Relaxed structures from a DFT study of RuI adsorbed on Al-terminated RuAl(100)

They can include metastable forms and reference structures, such as a clean host or a free molecule. Learned potentials proposed many of the starting structures, and made any amorphous part.

A slab (Al48IRu37), relaxed in rev-vdW-DF2 with the first 48 atoms held:
86
Lattice="10.7907 0 0 -4.1503 9.9606 0 0 0 25" pbc="T T F"
Al 0 0 6
Al 4.15 0.83 6
Al 8.3 1.66 6
Al 1.66 2.49 6
Al 5.81 3.32 6
Al -0.83 4.15 6
Al 3.32 4.98 6
Al 7.471 5.81 6
Al 0.83 6.64 6
Al 4.98 7.471 6
Al -1.66 8.3 6
Al 2.49 9.131 6
Ru 2.075 0.415 7.496
Ru 6.225 1.245 7.496
Ru -0.415 2.075 7.496
Ru 3.735 2.905 7.496
Ru 7.886 3.735 7.496
Ru 1.245 4.565 7.496
Ru 5.395 5.395 7.496
Ru -1.245 6.225 7.496
Ru 2.905 7.056 7.496
Ru 7.055 7.886 7.496
Ru 0.415 8.716 7.496
Ru 4.565 9.546 7.496
Al 0 0 8.993
Al 4.15 0.83 8.993
Al 8.3 1.66 8.993
Al 1.66 2.49 8.993
Al 5.81 3.32 8.993
Al -0.83 4.15 8.993
Al 3.32 4.98 8.993
Al 7.471 5.81 8.993
Al 0.83 6.64 8.993
Al 4.98 7.471 8.993
Al -1.66 8.3 8.993
Al 2.49 9.131 8.993
Ru 2.075 0.415 10.489
Ru 6.225 1.245 10.489
Ru -0.415 2.075 10.489
Ru 3.735 2.905 10.489
Ru 7.886 3.735 10.489
Ru 1.245 4.565 10.489
Ru 5.395 5.395 10.489
Ru -1.245 6.225 10.489
Ru 2.905 7.056 10.489
Ru 7.055 7.886 10.489
Ru 0.415 8.716 10.489
Ru 4.565 9.546 10.489
Al 4.17 0.837 11.985
Al 8.275 1.659 11.971
Al 1.685 2.491 11.971
Al 5.79 3.313 11.985
Al -0.839 4.174 11.971
Al 3.326 4.978 11.975
Al 7.469 5.831 11.985
Al 0.826 6.645 11.975
Al 4.985 7.465 11.975
Al -1.659 8.279 11.985
Al 2.484 9.133 11.975
Al -4.141 9.937 11.971
Ru -0.415 2.075 13.351
Ru 2.075 0.415 13.499
Ru 7.885 3.735 13.499
Ru 1.239 4.556 13.492
Ru 5.391 5.398 13.538
Ru 2.905 7.056 13.544
Ru 0.419 8.713 13.538
Ru 4.572 9.555 13.491
Ru 6.264 1.255 13.577
Ru 3.697 2.895 13.577
Ru -1.239 6.186 13.577
Ru 7.05 7.925 13.577
Al 4.152 0.827 14.803
Al 5.809 3.324 14.803
Al 3.3 4.972 14.803
Al 7.467 5.81 14.803
Al 0.83 6.618 14.803
Al 4.98 7.493 14.803
Al -1.656 8.301 14.803
Al 2.511 9.139 14.803
Al -0.022 0.113 14.934
Al 8.414 1.683 14.934
Al 1.547 2.466 14.933
Al -0.808 4.037 14.933
Ru -0.415 2.074 16.375
I -0.41 2.039 18.907

A slab (Al48IRu37), relaxed in rev-vdW-DF2 with the first 48 atoms held:
86
Lattice="10.7907 0 0 -4.1503 9.9606 0 0 0 25" pbc="T T F"
Al 0 0 6
Al 4.15 0.83 6
Al 8.3 1.66 6
Al 1.66 2.49 6
Al 5.81 3.32 6
Al -0.83 4.15 6
Al 3.32 4.98 6
Al 7.471 5.81 6
Al 0.83 6.64 6
Al 4.98 7.471 6
Al -1.66 8.3 6
Al 2.49 9.131 6
Ru 2.075 0.415 7.496
Ru 6.225 1.245 7.496
Ru -0.415 2.075 7.496
Ru 3.735 2.905 7.496
Ru 7.886 3.735 7.496
Ru 1.245 4.565 7.496
Ru 5.395 5.395 7.496
Ru -1.245 6.225 7.496
Ru 2.905 7.056 7.496
Ru 7.055 7.886 7.496
Ru 0.415 8.716 7.496
Ru 4.565 9.546 7.496
Al 0 0 8.993
Al 4.15 0.83 8.993
Al 8.3 1.66 8.993
Al 1.66 2.49 8.993
Al 5.81 3.32 8.993
Al -0.83 4.15 8.993
Al 3.32 4.98 8.993
Al 7.471 5.81 8.993
Al 0.83 6.64 8.993
Al 4.98 7.471 8.993
Al -1.66 8.3 8.993
Al 2.49 9.131 8.993
Ru 2.075 0.415 10.489
Ru 6.225 1.245 10.489
Ru -0.415 2.075 10.489
Ru 3.735 2.905 10.489
Ru 7.886 3.735 10.489
Ru 1.245 4.565 10.489
Ru 5.395 5.395 10.489
Ru -1.245 6.225 10.489
Ru 2.905 7.056 10.489
Ru 7.055 7.886 10.489
Ru 0.415 8.716 10.489
Ru 4.565 9.546 10.489
Al 10.786 0.005 11.976
Al 4.155 0.825 11.976
Al 8.302 1.639 11.986
Al 1.654 2.492 11.976
Al 5.819 3.296 11.971
Al -0.81 4.157 11.986
Al 3.295 4.979 11.972
Al 7.496 5.811 11.971
Al 0.81 6.633 11.986
Al 4.971 7.494 11.972
Al -1.653 8.299 11.976
Al 2.489 9.151 11.986
Ru 5.396 5.395 13.351
Ru 2.075 0.415 13.545
Ru -0.411 2.072 13.54
Ru 3.742 2.914 13.492
Ru 7.886 3.735 13.499
Ru 2.905 7.055 13.501
Ru 7.05 7.876 13.492
Ru 0.411 8.718 13.539
Ru 6.22 1.283 13.577
Ru 1.283 4.575 13.578
Ru -1.284 6.216 13.578
Ru 4.571 9.506 13.579
Al 4.151 0.853 14.804
Al 8.304 1.66 14.803
Al 1.681 2.499 14.803
Al -0.829 4.147 14.803
Al 0.827 6.643 14.803
Al -1.681 8.292 14.804
Al 2.486 9.131 14.804
Al 6.641 9.938 14.804
Al 5.789 3.433 14.933
Al 3.435 5.002 14.935
Al 7.358 5.786 14.934
Al 5.004 7.355 14.934
Ru 5.397 5.393 16.376
I 5.409 5.413 18.909
